Relaxed structures: amorphous SiO2/HfO2 with an oxide layer of 75% Ta and 25% C

Each slab has the added oxide between SiO2 below and HfO2 above. Learned potentials melted, quenched and relaxed it. DFT then relaxed only its middle, for up to 12 steps.

A slab (C2Hf24O115Si24Ta6), relaxed in r2SCAN:
171
Lattice="10.5 0 0 0 10.5 0 0 0 30" pbc="T T F"
O 4.651 5.591 5.331
O 7.371 4.934 5.359
O 6.246 7.569 5.546
O 1.428 1.684 5.606
O 9.384 2.866 5.601
O 2.756 3.813 5.567
Si 6.162 5.963 5.848
O 9.777 0.232 5.87
O 4.251 1.66 6.033
Si 3.29 5.213 6.15
Si 10.389 1.69 6.175
O 6.855 2.518 6.211
Si 8.045 3.649 6.187
O 2.093 6.323 6.162
O 6.211 10.37 6.172
Si 2.782 2.344 6.255
O 8.3 8.687 6.319
O 0.492 8.458 6.509
Si 6.706 8.83 6.492
Si 5.757 1.38 6.646
Si 9.676 9.382 6.754
Si 1.117 7.121 7.2
O 6.214 5.723 7.454
O 8.59 4.231 7.627
O 3.717 4.89 7.68
O 10.267 6.33 7.686
O 10.495 1.789 7.806
O 2.528 2.356 7.874
O 6.161 8.542 7.988
O 5.701 1.542 8.259
O 9.468 9.701 8.325
O 0.676 4.146 8.491
Si 9.78 4.975 8.453
Si 5.046 5.304 8.485
O 2.06 7.514 8.472
Si 1.121 2.605 8.648
O 1.472 10.011 8.967
Si 0.018 0.163 9.319
O 5.392 3.969 9.329
O 4.809 6.634 9.349
Si 5.315 8.181 9.313
Si 2.366 8.755 9.431
O 3.952 9.084 9.388
Si 5.367 2.374 9.64
O 0.74 1.673 9.93
O 9.501 5.379 9.983
O 3.955 1.87 10.327
O 6.243 8.414 10.611
O 9.684 10.325 10.668
O 6.456 2.188 10.855
O 1.832 8.281 10.851
Si 9.93 5.296 11.561
O 0.079 3.822 11.798
Si 3.473 1.547 11.858
O 5.535 6.277 12.14
O 0.516 6.426 12.098
Si 5.985 7.831 12.117
O 3.023 0.018 12.162
O 2.229 2.474 12.281
O 8.541 5.401 12.305
Si 1.179 7.911 12.258
Si 9.792 10.32 12.264
Si 6.233 2.435 12.465
Si 0.69 2.653 12.717
O 0.071 8.993 12.71
O 10.436 1.207 12.782
O 4.749 1.861 12.826
O 4.932 8.851 12.777
O 6.436 3.905 13.015
O 8.348 10.126 12.997
O 7.271 7.658 13.085
Si 3.513 9.386 13.246
O 7.347 1.567 13.287
O 2.421 8.171 13.294
O 3.564 4.526 13.373
Ta 7.012 5.726 13.402
C 7.537 0.341 13.765
C 3.074 5.249 14.109
O 0.546 3.11 14.284
O 3.76 10.1 14.69
O 2.503 5.994 14.816
O 7.062 10.428 14.791
O 8.247 5.718 14.901
O 5.579 5.933 14.923
Ta 0.148 2.097 15.849
O 2.352 1.766 15.886
Ta 3.975 0.967 15.991
O 0.112 0.179 16.13
O 5.41 2.152 16.083
O 8.788 2.317 16.09
O 1.413 8.216 16.217
O 0.323 5.841 16.477
Hf 8.723 6.162 16.692
Ta 5.431 5.996 16.752
O 6.838 4.59 16.993
O 3.674 4.937 16.963
Ta 2.035 6.326 16.974
O 6.875 7.325 17.063
O 3.945 7.457 17.084
O 9.26 8.092 17.164
Hf 7.082 2.544 17.302
O 0.589 3.063 17.315
Ta 0.364 9.266 17.331
O 4.136 0.143 17.67
O 6.813 0.505 17.95
Hf 7.509 9.053 18.148
O 9.104 5.356 18.541
O 1.73 7.588 18.453
O 1.684 10.108 18.519
O 1.822 5.129 18.616
Hf 3.493 8.827 18.575
O 9.275 10.086 18.571
O 5.273 5.723 18.814
O 5.49 2.621 18.93
O 8.578 2.586 18.869
Hf 10.357 3.778 19.01
Hf 3.852 4.04 18.954
O 5.531 8.937 19.064
O 2.743 2.457 19.282
Hf 5.474 0.673 19.579
O 7.617 7.85 19.77
Hf 9.069 0.932 20.105
Hf 1.846 0.934 20.167
O 0.211 2.241 20.19
Hf 1.815 6.477 20.247
O 3.623 7.587 20.198
Hf 9.001 6.468 20.276
Hf 5.715 6.923 20.269
O 0.135 7.54 20.384
O 3.683 10.448 20.434
O 7.181 0.169 20.565
O 0.151 4.998 20.663
O 3.509 4.954 20.668
O 7.159 5.506 20.749
O 0.171 10.358 20.749
O 1.919 1.082 22.311
O 5.413 1.081 22.305
O 8.922 1.084 22.303
O 1.919 6.331 22.308
O 5.417 6.332 22.308
O 8.92 6.334 22.305
O 1.917 3.809 22.501
O 5.414 3.81 22.497
O 8.916 3.812 22.498
O 1.92 9.057 22.499
O 5.415 9.06 22.503
O 8.919 9.063 22.499
Hf 0.166 4.928 22.791
Hf 3.666 4.929 22.793
Hf 7.166 4.929 22.791
Hf 0.17 10.18 22.792
Hf 3.667 10.178 22.797
Hf 7.167 10.177 22.79
Hf 1.917 2.344 23.893
Hf 5.415 2.343 23.886
Hf 8.917 2.342 23.886
Hf 1.917 7.593 23.891
Hf 5.417 7.592 23.892
Hf 8.918 7.595 23.887
O 0.167 1.054 24.263
O 3.668 1.055 24.265
O 7.168 1.054 24.256
O 0.164 3.495 24.317
O 3.667 3.496 24.319
O 7.164 3.493 24.312
O 0.168 6.305 24.259
O 3.666 6.304 24.263
O 7.168 6.304 24.259
O 0.168 8.747 24.317
O 3.666 8.745 24.323
O 7.167 8.745 24.316

A slab (C2Hf24O115Si24Ta6), relaxed in r2SCAN:
171
Lattice="10.5 0 0 0 10.5 0 0 0 30" pbc="T T F"
O 0.847 8.879 5.196
O 0.932 1.259 5.411
O 0.265 6.257 5.523
O 2.784 7.264 5.538
Si 1.23 7.497 5.966
Si 0.783 10.255 6.047
O 1.045 3.868 6.116
O 5.348 8.243 6.148
O 8.918 4.305 6.185
O 4.71 5.647 6.276
Si 10.377 4.962 6.429
Si 4.135 7.156 6.395
Si 1.398 2.364 6.54
O 9.794 10.191 6.643
O 8.168 1.87 6.766
O 2.973 2.084 6.842
O 4.761 0.127 6.932
O 6.418 3.913 6.963
Si 7.937 3.423 7.14
O 7.31 9.97 7.148
O 2.071 10.156 7.065
Si 5.804 9.42 7.216
Si 8.584 0.428 7.39
Si 3.33 0.616 7.471
Si 5.347 4.935 7.591
O 1.03 7.616 7.595
O 0.608 2.029 7.921
O 10.328 5.417 7.992
O 3.703 7.353 7.954
O 4.253 4.157 8.501
O 5.888 6.121 8.613
O 8.192 3.64 8.713
O 5.713 8.797 8.72
Si 0.256 6.779 8.76
O 9.165 0.664 8.912
Si 4.938 7.411 9.01
O 3.46 0.611 9.079
O 9.422 7.737 9.125
Si 10.472 1.534 9.321
Si 3.89 4.041 10.104
O 1.113 0.796 10.197
Si 8.749 3.699 10.244
O 0.94 6.432 10.164
O 10.067 2.765 10.26
Si 2.689 1.113 10.361
O 3.154 2.65 10.528
O 3.008 5.275 10.627
O 4.519 7.307 10.558
Si 8.749 8.103 10.555
O 9.266 5.15 10.744
O 8.251 9.622 10.882
O 7.48 7.166 10.973
O 5.149 4.513 11.09
O 7.726 3.046 11.367
Si 10.419 6.133 11.391
O 3.212 0.122 11.514
Si 4.322 5.942 11.504
O 9.837 7.636 11.683
O 5.903 0.054 11.976
Si 7.451 10.05 12.235
Si 4.401 10.438 12.537
O 5.69 6.532 12.631
Si 7.246 7.022 12.583
O 0.298 5.547 12.847
O 8.186 0.881 12.862
Si 8.102 2.533 12.877
O 3.413 6.198 12.932
O 7.37 8.64 13.126
O 9.386 3.434 13.296
O 4.235 9.07 13.348
O 8.22 5.953 13.383
O 2.207 3.412 13.531
O 3.946 1.212 13.563
Si 9.54 5.005 13.771
Ta 4.332 7.371 14.092
O 7.127 2.894 14.164
C 2.296 4.14 14.41
C 4.637 1.45 14.617
O 5.609 0.699 14.933
O 5.977 7.147 14.972
O 4.479 2.52 15.312
O 2.385 4.871 15.332
O 9.975 4.964 15.324
O 9.012 7.983 15.496
O 3.32 7.672 15.615
Ta 6.493 2.387 15.89
Ta 7.25 8.037 16.126
O 0.128 0.066 16.438
O 2.98 0.264 16.428
O 5.682 9.213 16.706
O 7.362 1.153 16.869
Hf 0.679 5.095 16.928
O 0.641 6.982 17.036
O 1.277 2.861 17.051
Hf 10.106 8.726 17.05
O 6.347 3.633 17.221
Hf 3.655 8.91 17.213
Ta 1.51 0.967 17.309
O 7.192 6.703 17.345
O 8.109 9.272 17.409
O 1.689 9.296 18.187
Hf 6.51 10.305 18.326
O 4.365 7.487 18.517
O 10.233 4.545 18.642
O 2.219 4.853 18.607
O 5.605 1.635 18.814
O 4.405 10.052 18.779
O 0.154 1.547 18.934
O 2.604 1.71 18.922
O 5.005 4.883 19.121
O 9.846 8.414 19.065
O 7.548 4.9 19.192
Hf 6.317 6.541 19.152
Ta 1.331 3.243 19.297
Ta 6.31 3.375 19.277
O 6.555 8.566 19.557
O 7.982 0.074 19.834
Hf 1.196 8.644 20.107
O 7.883 2.76 20.187
Hf 4.036 1.228 20.312
Hf 3.449 5.355 20.306
Hf 4.311 8.601 20.349
Hf 9.327 1.419 20.405
Hf 9.238 5.177 20.37
O 2.592 7.219 20.404
Hf 8.508 8.665 20.501
O 7.896 6.76 20.581
O 2.682 9.938 20.638
O 2.572 3.519 20.701
O 10.459 3.316 20.841
O 5.208 3.024 20.856
O 5.099 6.701 20.923
O 10.493 6.719 20.892
O 10.325 10.067 20.952
O 5.308 10.319 21.008
O 3.982 1.49 22.532
O 9.229 1.488 22.529
O 3.977 4.982 22.534
O 9.226 4.982 22.536
O 3.98 8.481 22.535
O 9.228 8.479 22.534
O 1.254 1.485 22.729
O 6.505 1.484 22.724
O 1.252 4.984 22.738
O 6.503 4.982 22.731
O 1.254 8.481 22.732
O 6.504 8.482 22.729
Hf 0.139 3.233 23.021
Hf 5.388 3.233 23.017
Hf 0.139 6.733 23.024
Hf 5.389 6.731 23.018
Hf 0.142 10.233 23.016
Hf 5.392 10.234 23.018
Hf 2.726 1.484 24.116
Hf 7.976 1.484 24.113
Hf 2.725 4.982 24.121
Hf 7.974 4.982 24.119
Hf 2.725 8.482 24.119
Hf 7.974 8.481 24.117
O 1.577 3.231 24.548
O 4.017 3.233 24.491
O 6.827 3.232 24.542
O 9.268 3.232 24.493
O 4.016 6.732 24.489
O 6.826 6.733 24.545
O 9.266 6.733 24.494
O 1.579 10.234 24.542
O 4.019 10.235 24.488
O 6.829 10.235 24.542
O 9.268 10.236 24.483
O 1.576 6.735 24.552
